Relaxed structures: amorphous H48B18N18C16 at 2.322 g/cm³

A learned potential made each cell by melting and quenching, and DFT then relaxed it at 0 K.

A cell of the glass, at a fixed density (27 B, 24 C, 72 H and 27 N atoms), relaxed in r2SCAN+rVV10:
150
Lattice="9.0337 0 0 0 9.0337 0 0 0 9.0337" pbc="T T T"
B 1.2 1.489 0.213
B 9.028 3.329 0.242
H 7.937 7.721 0.198
H 0.128 8.229 0.187
H 2.969 8.257 0.247
C 1.517 3.016 0.332
B 8.507 5.847 0.382
C 4.034 8.064 0.406
C 5.173 5.764 0.509
C 0.99 6.013 0.718
B 6.506 6.458 0.733
C 3.96 6.58 0.736
H 1.202 4.979 0.912
H 6.849 0.511 0.99
N 4.039 2.435 1.024
B 5.451 2.747 0.98
H 2.636 0.918 1.106
B 8.983 8.691 1.223
H 1.849 3.275 1.315
H 5.452 0.345 1.351
N 0.604 0.874 1.355
H 5.241 5.116 1.367
C 4.451 0.007 1.516
C 3.564 1.204 1.567
N 7.508 5.566 1.577
H 6.25 7.374 1.623
H 1.786 7.779 1.636
H 4.007 4.248 1.723
N 8.434 3.301 1.751
B 3.022 6.004 1.809
H 8.146 2.334 1.874
B 7.255 4.164 1.872
C 1.654 6.724 1.862
N 6.009 3.479 2.075
N 3.297 4.673 2.312
B 7.218 6.864 2.428
C 8.21 8.076 2.416
H 1.101 4.485 2.491
H 3.31 1.33 2.607
H 2.21 2.47 2.626
H 4.9 6.166 2.651
B 0.669 1.133 2.846
H 0.003 5.882 2.842
H 3.594 7.704 2.828
C 4.385 8.428 2.848
H 7.583 8.873 2.798
B 0.433 3.652 2.924
C 0.805 6.558 3.056
H 5.294 7.924 3.086
H 2.172 8.637 3.099
H 7.342 1.455 3.22
N 1.344 2.433 3.155
H 8.626 1.339 3.323
B 5.67 2.863 3.382
B 3.298 3.818 3.439
H 5.925 0.608 3.464
C 0.235 7.834 3.489
H 4.15 0.092 3.649
N 6.402 1.481 3.621
H 5.298 4.861 3.617
C 5.226 5.92 3.638
C 1.268 8.937 3.613
N 4.188 2.761 3.776
H 2.208 5.283 3.809
C 6.583 6.539 3.848
H 1.615 2.384 4.124
H 7.249 5.774 4.244
N 1.497 5.909 4.156
H 2.497 3.974 4.291
N 8.917 4.101 4.268
H 3.527 7.127 4.253
H 8.764 7.646 4.428
N 6.376 3.473 4.622
C 4.18 6.346 4.602
H 7.2 8.414 4.684
H 8.317 0.138 4.754
H 1.922 6.632 4.758
H 5.556 8.116 4.841
B 3.991 1.856 4.907
H 3.563 5.54 4.924
C 6.529 7.615 4.919
B 7.724 3.883 5.026
C 0.533 5.186 4.953
B 1.643 0.144 5.091
B 6.457 1.949 5.113
H 5.744 4.035 5.189
H 8.822 5.96 5.17
H 3.699 4.026 5.396
N 2.83 1.055 5.509
H 4.666 6.693 5.483
H 0.683 0.899 5.581
N 5.143 1.583 5.624
H 0.994 2.597 5.683
B 8.454 0.559 5.807
H 0.924 7.254 5.825
H 3.453 0.315 5.886
N 7.659 1.751 5.924
C 1.721 7.949 6.062
H 4.863 8.366 6.068
H 6.938 6.095 6.182
N 6.766 7.079 6.225
N 7.699 4.406 6.318
N 1.092 4.948 6.324
H 5.213 5.411 6.275
N 3.572 3.98 6.388
H 5.072 1.069 6.473
H 1.477 5.869 6.489
N 1.393 2.642 6.615
B 3.036 7.409 6.645
H 4.01 3.101 6.708
H 7.57 2.186 6.833
H 6.793 4.343 6.753
N 4.22 8.232 6.837
B 2.124 3.924 6.911
B 2.359 1.514 6.958
H 6.282 0.466 7.077
B 8.764 5.064 7.111
B 4.365 5.173 7.064
H 8.702 6.241 7.118
N 8.529 8.717 7.059
H 0.554 2.631 7.196
N 3.24 6.174 7.228
B 7.256 7.781 7.418
B 0.936 8.363 7.391
H 2.454 5.71 7.628
N 3.578 1.839 7.736
H 8.388 0.407 7.752
H 5.671 2.259 7.907
N 1.591 0.626 7.995
H 4.078 1.007 7.996
C 6.24 8.932 7.997
H 6.192 4.638 8.102
B 4.839 8.346 8.105
H 1.032 7.5 8.162
H 2.373 0.147 8.447
C 5.166 4.827 8.376
C 2.417 3.843 8.477
H 7.539 4.381 8.46
H 8.567 2.406 8.627
H 7.092 2.895 8.601
N 8.53 4.588 8.563
H 4.842 3.857 8.723
H 7.905 0.991 8.843
C 6.269 2.24 8.809
B 3.408 2.734 8.782
H 1.491 6.242 8.832
N 7.524 6.914 8.754
H 3.319 6.305 8.935
C 6.84 0.853 8.991
H 2.669 4.729 9.012

A cell of the glass, at a fixed density (27 B, 24 C, 72 H and 27 N atoms), relaxed in r2SCAN+rVV10:
150
Lattice="9.0337 0 0 0 9.0337 0 0 0 9.0337" pbc="T T T"
H 4.402 4.22 0.076
H 0.973 0.986 0.179
N 4.183 1.683 0.247
B 4.429 7.281 0.376
H 7.489 4.027 0.511
B 6.645 5.992 0.471
H 2.54 5.415 0.625
N 7.816 6.945 0.627
H 3.859 2.531 0.677
H 2.469 3.706 0.72
C 0.599 4.583 0.68
H 8.78 8.958 0.694
H 8.356 1.665 0.772
B 1.891 8.016 0.942
C 6.772 0.301 1.035
H 1.36 2.31 0.993
N 4.571 4.433 1.101
C 2.023 4.61 1.125
H 0.113 5.413 1.123
C 8.196 0.676 1.184
H 0.14 3.717 1.183
N 7.001 4.57 1.213
H 4.684 5.467 1.177
N 5.609 6.823 1.166
N 3.324 7.668 1.322
H 4.46 1.184 1.491
B 6.706 7.796 1.477
N 2.094 0.431 1.57
H 6.212 1 1.637
H 3.751 4.198 1.642
B 5.773 3.922 1.72
C 1.646 1.632 1.79
H 3.301 6.819 1.885
B 8.557 6.941 1.947
H 7.678 4.718 1.96
N 0.965 7.403 1.983
H 8.567 0.747 2.185
H 1.44 6.528 2.288
H 7.884 2.53 2.421
H 8.541 5.867 2.425
B 3.295 8.777 2.374
N 4.322 0.846 2.516
B 1.97 4.703 2.666
N 5.549 3.194 2.822
H 4.835 6.179 2.776
N 7.589 7.718 2.827
H 1.053 7.99 2.814
H 6.66 5.671 2.897
H 3.827 1.562 3.03
N 1.528 2.097 3.027
H 4.569 3.151 3.018
H 7.918 8.648 3.02
H 5.13 0.623 3.079
H 1.434 5.615 3.147
H 3.169 5.198 3.22
H 7.345 1.159 3.4
C 7.644 2.206 3.428
H 8.718 4.316 3.38
H 5.558 8.007 3.369
B 1.605 3.416 3.568
H 1.006 0.068 3.744
C 3.423 8.078 3.69
C 6.413 5.76 3.942
C 4.942 6.133 3.859
H 8.537 2.314 3.993
B 6.453 3.025 4.002
H 3.41 3.253 4.013
H 0.627 6.282 4.04
B 1.496 1.094 4.115
C 4.814 7.629 4.058
B 7.526 6.929 4.201
C 3.709 5.319 4.281
C 8.423 4.623 4.398
H 1.499 7.547 4.382
H 3.534 1.758 4.568
C 6.935 4.491 4.574
C 8.801 6.046 4.636
C 2.539 7.463 4.629
H 0.381 1.442 4.723
H 1.477 3.422 4.733
H 7.8 8.951 4.719
H 5.876 2.304 4.798
C 3.785 3.916 4.78
H 5.35 0.431 4.945
C 2.739 1.182 5.018
H 4.758 3.531 5.024
H 8.941 3.915 5.039
B 3.306 8.805 5.052
C 2.868 6.142 5.174
N 7.632 8.1 5.235
C 4.825 8.568 5.326
H 7.186 1.354 5.604
H 3.101 3.781 5.597
H 1.546 8.477 5.634
H 5.481 4.9 5.844
H 6.765 8.263 5.807
B 0.293 1.139 5.924
H 2.606 1.711 5.942
H 3.686 6.32 5.871
C 6.517 4.67 5.982
C 0.212 6.35 6.093
N 7.943 1.534 6.251
H 0.996 2.107 6.277
B 1.739 5.911 6.257
B 8.721 7.819 6.325
N 0.819 8.825 6.288
H 5.172 1.232 6.415
H 8.627 4.519 6.432
H 4.848 6.022 6.53
H 6.893 6.695 6.602
H 5.307 7.18 6.581
N 5.434 8.193 6.58
H 3.289 8.942 6.635
N 6.542 3.454 6.752
H 2.345 7.044 6.798
B 7.768 2.761 6.889
C 7.077 5.696 6.925
C 8.526 5.417 7.035
B 5.186 3.181 7.07
N 4.803 1.811 7.152
H 8.166 8.032 7.408
N 4.281 4.163 7.539
C 1.835 4.988 7.508
N 2.99 0.126 7.615
B 1.066 2.222 7.601
B 2.856 3.918 7.583
B 4.735 5.6 7.636
B 1.53 8.796 7.65
N 2.433 2.572 7.767
N 8.905 3.107 7.849
B 3.472 1.532 7.949
B 2.424 6.436 7.903
B 5.758 8.425 7.97
H 8.842 0.637 8.126
H 7.214 0.811 8.054
B 0.416 4.638 8.101
N 6.24 5.49 8.134
H 3.523 8.457 8.111
N 0.776 0.902 8.241
H 6.346 4.472 8.178
H 6.389 7.519 8.248
N 3.833 6.454 8.399
N 6.405 0.593 8.637
B 5.489 1.799 8.613
H 0.564 7.116 8.605
N 1.472 7.564 8.583
H 8.549 2.814 8.756
H 8.072 7.381 8.78
H 4.785 8.46 8.871
H 6.153 2.741 8.965

A cell of the glass, at a fixed density (27 B, 24 C, 72 H and 27 N atoms), relaxed in r2SCAN+rVV10:
150
Lattice="9.0337 0 0 0 9.0337 0 0 0 9.0337" pbc="T T T"
B 5.498 6.487 0.031
C 0.746 0.426 0.09
C 1.599 1.699 0.19
B 2.962 5.642 0.164
N 5.143 7.96 0.188
N 2.871 7.042 0.31
C 5.229 4.188 0.354
N 4.397 5.368 0.48
H 2.96 0.475 0.667
N 7.331 2.262 0.714
H 5.933 8.305 0.723
B 6.022 1.648 0.824
C 6.597 4.632 0.805
H 1.409 7.001 0.84
N 0.357 7.12 0.754
H 3.844 2.825 1.035
H 4.982 3.444 1.088
H 8.953 6.26 1.056
B 3.9 7.778 1.071
C 6.476 6.07 1.22
H 7.438 6.537 1.192
H 1.8 3.436 1.295
N 8.876 4.209 1.264
B 8.189 1.324 1.42
B 0.191 8.509 1.362
N 3.37 0.061 1.489
C 1.996 2.4 1.468
H 4.365 5.602 1.467
B 7.533 3.616 1.572
N 7.739 9.028 1.661
N 3.399 2.416 1.842
H 0.016 1.814 1.995
H 2.494 8.804 2.033
H 4.178 7.25 2.079
N 5.637 1.253 2.182
H 3.189 4.574 2.208
H 1.209 0.771 2.347
B 4.093 1.094 2.285
B 2.146 5.19 2.294
B 6.515 8.981 2.33
H 1.44 2.223 2.367
B 0.602 4.627 2.422
N 1.062 8.829 2.537
C 5.983 6.326 2.616
H 8.636 6.81 2.684
H 4.95 6.006 2.778
H 5.45 4.259 2.852
N 7.313 3.077 3.011
N 2.286 6.374 3.016
B 3.614 3.22 3.061
N 8.994 6.04 3.24
C 6.146 7.725 3.188
B 6.093 2.345 3.327
H 6.499 5.653 3.273
H 3.81 1.047 3.427
N 4.994 3.562 3.426
H 7.178 7.696 3.541
N 0.501 3.708 3.562
B 3.433 6.591 3.827
H 7.973 0.579 3.878
C 1.171 6.466 3.926
B 1.006 8.848 3.94
H 3.424 8.764 3.92
H 0.607 1.769 4.03
B 8.301 3.293 4
H 7.476 4.965 4.142
H 2.17 2.256 4.242
N 2.838 3.039 4.197
H 1.165 3.856 4.287
C 8.122 5.788 4.369
C 3.868 7.906 4.378
N 1.142 1.079 4.545
H 4.996 1.202 4.5
H 2.925 4.883 4.521
C 5.355 7.892 4.481
H 7.561 6.677 4.579
N 1.036 7.647 4.647
C 6.023 1.531 4.707
N 3.765 5.429 4.702
H 1.283 5.705 4.676
B 7.445 0.699 4.92
B 4.742 4.097 4.88
H 5.571 6.971 5.042
H 7.145 8.541 5.093
H 8.709 5.534 5.245
H 6.27 5.372 5.296
C 3.56 3.174 5.447
H 3.462 7.845 5.379
B 5.975 9.015 5.36
H 0.826 1.131 5.509
H 5.963 2.265 5.478
N 8.19 3.187 5.492
H 0.6 7.568 5.556
H 8.029 2.17 5.742
H 7.299 3.653 5.735
N 5.867 4.535 5.69
H 1.845 4.557 5.679
H 3.629 5.808 5.68
H 4.065 1.102 5.845
H 2.406 1.53 6.023
H 8.849 8.665 6.043
H 3.031 3.839 6.137
H 7.206 6.912 6.084
H 2.18 7.066 6.106
C 3.407 1.887 6.162
N 1.04 4.813 6.217
B 8.232 0.566 6.402
H 1.101 2.656 6.518
B 0.306 3.561 6.518
H 3.634 8.58 6.561
H 5.279 2.128 6.684
H 5.793 7.795 6.826
H 8.968 1.368 6.88
N 2.557 6.617 6.934
N 5.913 8.805 6.886
B 5.54 4.781 7.039
H 4.93 6.623 7.022
H 7.815 5.683 7.11
C 7.168 6.556 7.102
H 1.144 8.989 7.078
H 3.516 2.071 7.213
B 1.571 5.602 7.306
H 6.71 2.395 7.527
C 7.284 8.981 7.473
H 3.022 0.557 7.577
C 5.633 2.395 7.644
C 5.782 6.156 7.559
N 3.567 8.75 7.555
H 0.431 6.282 7.703
H 7.702 3.847 7.826
H 3.955 3.613 7.851
N 8.695 3.713 7.867
C 5.037 3.708 7.979
C 7.709 7.631 7.976
B 2.544 7.686 8.03
C 1.202 8.485 8.033
B 4.949 8.987 8.089
H 7.144 0.578 8.335
H 2.331 3.802 8.271
B 0.166 7.383 8.276
H 8.886 0.832 8.637
H 2.491 1.643 8.604
C 5.153 1.42 8.657
H 1.025 2.415 8.653
C 1.879 4.725 8.652
H 7.734 2.472 8.82
H 4.142 1.712 8.906
H 7.168 4.758 8.93
H 7.259 7.506 8.934
B 0.38 4.261 8.992

A cell of the glass, at a fixed density (27 B, 24 C, 72 H and 27 N atoms), relaxed in r2SCAN+rVV10:
150
Lattice="9.0337 0 0 0 9.0337 0 0 0 9.0337" pbc="T T T"
H 2.147 0.562 0.009
H 6.683 2.748 0.06
H 6.811 4.38 0.121
H 1.725 7.31 0.056
H 3.355 1.225 0.173
H 2.561 3.349 0.194
N 3.701 7.603 0.186
N 5.362 0.374 0.258
N 1.205 0.803 0.27
B 4.478 1.576 0.343
N 3.563 3.703 0.298
B 5.118 8.09 0.38
N 6.159 7.119 0.502
N 7.019 1.969 0.603
H 6.997 7.647 0.657
H 8.609 7.567 0.732
H 7.527 9.011 0.847
B 0.038 4.985 0.97
C 0.311 3.487 1.062
H 5.105 5.401 1.097
H 2.637 5.576 1.134
H 7.214 5.951 1.254
H 1.263 7.026 1.446
H 3.448 0.391 1.509
B 8.151 2.504 1.5
C 3.404 7.392 1.532
B 1.068 0.798 1.688
B 4.129 3.681 1.706
N 4.712 2.234 1.766
N 7.96 5.506 1.797
H 2.444 1.932 1.92
H 1.016 3.361 1.9
C 3.242 6.018 1.926
B 6.175 1.885 2.034
C 4.567 5.207 2.02
N 8.773 1.211 2.146
B 7.821 0.003 2.193
H 7.565 4.615 2.153
C 3.208 8.665 2.225
H 3.082 3.536 2.389
B 0.944 7.63 2.391
H 5.757 8.846 2.43
B 3.429 2.263 2.539
H 6.483 3.836 2.492
N 8.492 7.782 2.549
C 7.107 2.958 2.634
H 6.077 6.535 2.584
N 6.46 0.48 2.732
C 1.787 8.889 2.699
B 8.328 6.384 2.933
H 3.878 8.883 3.048
H 8.881 1.429 3.131
C 5.382 5.88 3.102
H 1.437 6.775 3.246
B 2.432 5.958 3.254
H 4.771 7.809 3.542
N 1.776 4.699 3.577
H 1.289 2.18 3.69
H 6.009 5.213 3.66
H 8.622 3.296 3.932
H 2.447 4.048 3.947
C 7.619 2.864 4.007
H 4.923 3.923 3.987
C 4.721 6.864 4.05
C 3.308 2.122 4.071
N 8.749 5.78 4.095
H 7.355 7.403 4.136
C 1.738 0.152 4.211
B 6.644 0.442 4.333
B 0.565 4.591 4.308
N 3.263 6.713 4.344
H 2.896 7.654 4.286
H 3.29 3.168 4.359
H 8.819 1.181 4.526
C 1.885 1.676 4.457
N 5.389 3.276 4.599
H 2.724 8.919 4.576
C 7.806 1.503 4.663
B 4.719 2.047 4.701
H 6.917 4.714 4.771
C 6.788 7.968 4.831
H 8.799 8.711 4.801
C 6.741 3.651 4.904
C 0.733 8.309 4.998
B 0.31 6.724 5.13
N 5.451 0.906 5.211
C 5.645 7.067 5.214
H 4.826 0.12 5.255
H 4.579 4.89 5.364
H 6.049 6.095 5.5
C 0.537 3.7 5.615
H 7.817 1.671 5.734
B 2.904 6.142 5.711
H 7.411 8.012 5.7
B 1.546 2.516 5.781
H 2.586 3.19 5.803
N 3.673 4.946 5.776
H 3.392 -0.001 5.92
H 8.603 3.313 5.878
H 6.941 3.453 5.941
H 8.481 6.867 5.946
N 1.381 6.017 6.007
H 5.126 7.404 6.086
N 0.98 8.456 6.442
B 3.25 3.89 6.627
C 0.679 4.826 6.573
H 8.719 5.205 6.597
H 7.266 6.08 6.647
B 5.963 1.136 6.719
H 5.036 2.913 6.667
H 1.564 0.727 6.782
H 6.439 2.214 6.829
N 3.04 7.209 6.911
C 3.587 8.525 6.851
H 0.1 8.715 6.853
H 7.939 0.326 7.002
B 1.5 7.178 7.003
N 1.694 1.75 7.072
H 4.879 5.294 7.103
H 4.634 8.534 7.092
N 4.175 2.967 7.182
H 4.965 1.113 7.316
H 2.681 1.889 7.327
H 6.205 3.998 7.322
H 6.653 8.183 7.358
C 6.981 0.185 7.468
H 2.473 4.253 7.461
H 3.123 0.155 7.565
N 7.27 5.853 7.639
H 8.059 3.683 7.798
H 8.681 1.736 7.899
N 4.894 5.917 7.893
B 7.105 4.349 7.981
B 0.989 4.444 8.044
H 8.169 6.118 8
B 3.589 6.506 8.123
H 8.139 7.897 8.146
B 0.775 1.906 8.255
B 6.098 6.31 8.367
C 4.508 2.911 8.547
H 2.782 5.739 8.477
C 0.955 6.906 8.459
H 5.415 3.473 8.689
N 0.989 3.244 8.826
N 8.901 7.776 8.805
H 3.549 4.639 8.939
N 0.721 5.574 8.931
H 3.266 8.468 8.912
B 6.779 0.684 8.956
H 0.377 8.784 8.95

A cell of the glass, at a fixed density (27 B, 24 C, 72 H and 27 N atoms), relaxed in r2SCAN+rVV10:
150
Lattice="9.0337 0 0 0 9.0337 0 0 0 9.0337" pbc="T T T"
H 6.618 6.42 0.002
H 5.675 4.779 0.099
C 4.675 5.191 0.052
N 3.522 7.404 0.093
H 0.661 7.549 0.074
N 4.598 0.63 0.39
H 5.095 3.027 0.416
B 3.424 8.874 0.394
H 8.194 6.694 0.509
C 8.526 2.194 0.592
H 6.38 8.413 0.619
H 7.739 0.371 0.67
H 2.983 6.838 0.74
C 7.333 1.361 0.752
H 8.307 3.209 0.829
C 7.187 6.57 0.89
B 1.93 0.564 1.104
H 4.255 5.158 1.057
H 0.209 1.708 1.248
B 3.052 3.043 1.155
H 7.216 4.443 1.204
N 4.544 2.857 1.255
B 0.709 5.046 1.27
H 2.737 4.126 1.533
C 6.696 7.831 1.469
H 2.988 8.928 1.595
B 4.982 1.411 1.652
C 7.043 5.369 1.746
N 1.39 6.25 1.743
N 2.168 1.98 1.767
H 4.888 3.515 1.945
N 0.882 8.819 1.876
C 6.535 1.576 1.958
B 0.679 7.457 1.997
H 4.784 8.327 2.049
H 7.465 8.388 1.979
H 6.025 5.298 2.101
H 6.681 2.618 2.234
B 0.852 2.569 2.257
H 5.139 6.67 2.289
H 8.497 3.91 2.386
N 0.471 4.042 2.387
C 5.551 7.662 2.369
H 8.575 7.115 2.482
H 7.671 5.417 2.621
N 4.184 0.997 2.793
H 6.966 1.016 2.769
B 2.351 6.062 2.77
H 3.352 7.933 2.8
B 2.86 1.449 3.092
B 0.467 0.425 3.167
H 4.273 4.118 3.172
N 3.232 7.009 3.182
N 0.218 1.832 3.277
H 7.483 3.599 3.483
H 2.152 0.544 3.577
H 4.752 0.749 3.564
H 5.938 4.391 3.57
N 2.278 4.944 3.699
B 0.826 4.599 3.845
B 8.496 7.177 3.805
C 5.916 8.019 3.781
H 6.381 8.988 3.759
H 5.155 2.395 3.855
B 3.426 3.926 3.986
H 4.806 5.937 4.012
C 6.644 3.796 4.136
H 6.598 6.135 4.063
N 2.838 2.509 4.151
N 6.964 7.069 4.192
C 8.93 8.589 4.22
C 4.088 6.709 4.299
H 6.638 1.673 4.424
N 0.139 5.913 4.358
H 4.031 8.702 4.398
H 8.035 0.091 4.523
B 8.952 2.418 4.544
C 5.994 2.528 4.505
H 1.872 2.737 4.462
H 2.431 5.445 4.57
H 2.266 7.792 4.606
C 4.735 7.961 4.748
H 8.318 5.424 4.815
N 0.586 3.601 4.921
H 4.308 1.377 5.016
H 3.544 6.26 5.106
H 8.182 1.893 5.236
N 7.098 4.578 5.238
H 7.079 7.198 5.213
C 3.423 1.877 5.331
H 6.789 0.118 5.385
N 3.823 4.22 5.379
H 5.696 2.589 5.528
H 4.759 4.56 5.507
N 1.883 7.635 5.526
H 2.721 1.136 5.719
H 6.348 5.066 5.706
B 0.809 6.454 5.704
B 0.556 8.494 5.662
H 7.533 3.994 5.942
H 0.244 1.398 6.074
C 3.586 3.076 6.234
N 8.824 7.314 6.309
N 0.798 0.642 6.435
H 4.939 1.311 6.415
B 0.977 3.959 6.356
H 2.383 5.341 6.371
B 4.477 8.163 6.355
B 6.6 0.032 6.532
H 7.2 2.583 6.637
N 1.388 5.4 6.605
H 5.314 6.203 6.623
C 2.932 7.718 6.593
H 3.193 6.665 6.743
N 5.181 0.473 6.908
H 7.615 0.693 6.889
H 1.891 2.076 6.948
C 2.228 3.094 6.972
H 5.623 3.546 6.987
H 8.951 3.857 6.986
B 7.714 6.894 7.022
C 5.31 7.132 7.238
N 6.632 7.75 7.211
C 4.622 3.285 7.315
H 3.589 5.039 7.321
B 7.532 1.868 7.518
H 6.547 5.354 7.548
N 7.528 5.558 7.452
H 0.506 7.457 7.546
B 0.56 0.63 7.915
H 2.642 1.191 8.047
H 4.709 2.432 7.952
H 0.539 2.775 7.955
B 2.386 8 8.03
C 3.896 4.349 8.09
B 8.233 4.558 8.148
C 8.941 1.987 8.246
B 1.362 5.744 8.168
B 5.427 0.846 8.348
N 1.178 7.199 8.324
H 8.828 8.838 8.343
C 2.672 3.494 8.385
H 7.454 3.743 8.488
C 2.113 0.435 8.592
N 6.569 1.634 8.586
H 2.407 5.547 8.632
B 4.609 6.659 8.556
H 3.018 2.488 8.762
H 1.788 3.842 8.885
N 0.354 4.933 8.973

A cell of the glass, at a fixed density (27 B, 24 C, 72 H and 27 N atoms), relaxed in r2SCAN+rVV10:
150
Lattice="9.0337 0 0 0 9.0337 0 0 0 9.0337" pbc="T T T"
N 4.258 6.69 0.026
H 4.871 2.336 0.316
C 3.524 4.294 0.265
B 5.6 7.415 0.33
H 7.238 2.247 0.439
H 1.329 5.573 0.422
C 1.522 6.644 0.393
N 8.247 2.234 0.478
B 8.647 3.751 0.472
C 0.201 7.421 0.468
H 2.12 8.92 0.465
H 3.925 3.405 0.726
H 2.54 4.513 0.661
H 0.572 8.417 0.658
H 0.752 3.844 0.804
N 6.791 6.625 0.873
N 5.489 8.73 0.924
H 4.585 0.12 1.015
H 3.983 6.481 0.987
B 6.416 5.137 1.119
B 2.054 1.835 1.249
N 0.959 0.842 1.46
N 7.778 4.385 1.532
H 6.071 2.531 1.578
B 8.032 7.357 1.599
B 8.666 1.338 1.687
H 2.822 7.737 1.661
B 6.352 0.397 1.767
H 8.265 5.236 1.832
C 2.092 6.952 1.755
H 1.921 2.886 1.882
B 3.788 4.752 1.94
H 2.998 0.154 2.035
N 3.177 1.144 2.006
N 7.724 8.961 1.951
H 5.439 3.726 2.133
N 5.382 4.744 2.175
H 1.15 0.276 2.28
C 5.873 1.759 2.32
H 0.632 5.278 2.315
H 1.287 7.354 2.357
H 3.463 3.8 2.485
C 2.68 5.782 2.478
H 4.659 6.623 2.494
H 8.229 6.833 2.664
H 4.049 8.228 2.744
B 7.931 3.623 2.844
B 4.426 1.501 2.852
N 8.613 2.247 2.956
C 1.431 5.121 3.021
H 7.964 8.933 2.958
H 1.531 4.055 3.087
H 5.671 7.773 3.119
B 2.444 1.899 3.223
H 6.378 2.073 3.225
C 4.647 7.456 3.157
H 2.268 8.29 3.308
H 3.121 6.146 3.377
H 4.588 0.528 3.498
B 5.999 4.933 3.619
H 7.972 1.942 3.724
N 3.662 2.396 3.755
H 6.145 6.089 3.762
H 0.901 6.903 3.846
B 0.891 2.09 3.867
N 7.324 4.267 3.866
H 6.315 8.768 3.924
H 8.894 8.495 4.023
H 1.021 3.177 4.238
C 1.112 5.925 4.255
C 2.201 8.531 4.345
H 2.83 0.374 4.466
B 3.937 3.513 4.504
C 4.215 7.083 4.536
H 2.112 4.13 4.6
N 5.038 4.328 4.637
H 4.296 6.021 4.603
B 0.728 8.777 4.848
H 8.065 6.082 4.887
H 7.332 0.442 5.015
H 5.095 1.584 4.95
H 6.589 6.784 4.963
C 6.43 8.9 4.987
H 0.448 3.809 5.052
C 2.895 7.47 5.129
N 0.603 1.274 5.162
C 9.029 5.765 5.226
H 4.928 7.465 5.208
H 6.549 2.165 5.326
N 2.769 3.881 5.329
B 7.533 3.953 5.34
C 5.264 0.64 5.439
N 7.501 2.466 5.371
C 2.065 6.261 5.455
H 2.897 1.569 5.746
H 2.39 3.04 5.745
N 8.959 4.395 5.711
C 6.674 7.598 5.659
H 1.401 1.357 5.791
B 8.42 1.586 5.952
B 5.332 4.78 5.974
H 7.652 7.529 6.077
H 3.08 7.942 6.086
N 0.511 8.013 6.126
C 0.783 6.635 6.19
B 2.754 5.045 6.289
C 4.383 0.357 6.381
N 6.648 4.703 6.352
H 5.973 7.398 6.45
H 4.473 3.134 6.631
C 3.307 1.326 6.721
H 5.983 2.303 6.658
H 4.313 6.356 6.703
N 4.234 5.354 6.876
H 4.477 8.487 6.978
N 8.165 0.753 7.072
H 0.373 2.774 7.082
B 0.405 3.982 7.088
B 8.79 8.506 7.14
H 0.718 6.333 7.222
H 6.254 0.027 7.388
C 3.902 2.578 7.36
N 1.879 4.411 7.422
H 2.719 6.95 7.366
H 1.173 0.648 7.466
C 6.913 0.798 7.737
C 6.235 2.084 7.657
B 7.039 5.151 7.725
B 2.247 0.89 7.823
H 6.9 2.895 7.887
H 1.781 5.168 8.086
H 6.079 7.451 8.052
B 2.803 3.359 8.17
N 8.474 4.514 8.176
C 4.909 1.999 8.325
N 8.319 7.721 8.331
H 4.738 0.948 8.421
B 7.117 6.739 8.363
B 4.475 5.265 8.465
H 8.933 5.375 8.464
B 2.76 7.224 8.486
H 8.53 1.771 8.637
H 1.096 2.383 8.638
H 5.78 3.713 8.746
N 2.727 8.748 8.693
H 7.03 0.59 8.79
N 2.064 2.152 8.782
N 5.921 4.71 8.762
H 7.857 8.5 8.801
H 3.655 9.013 8.965
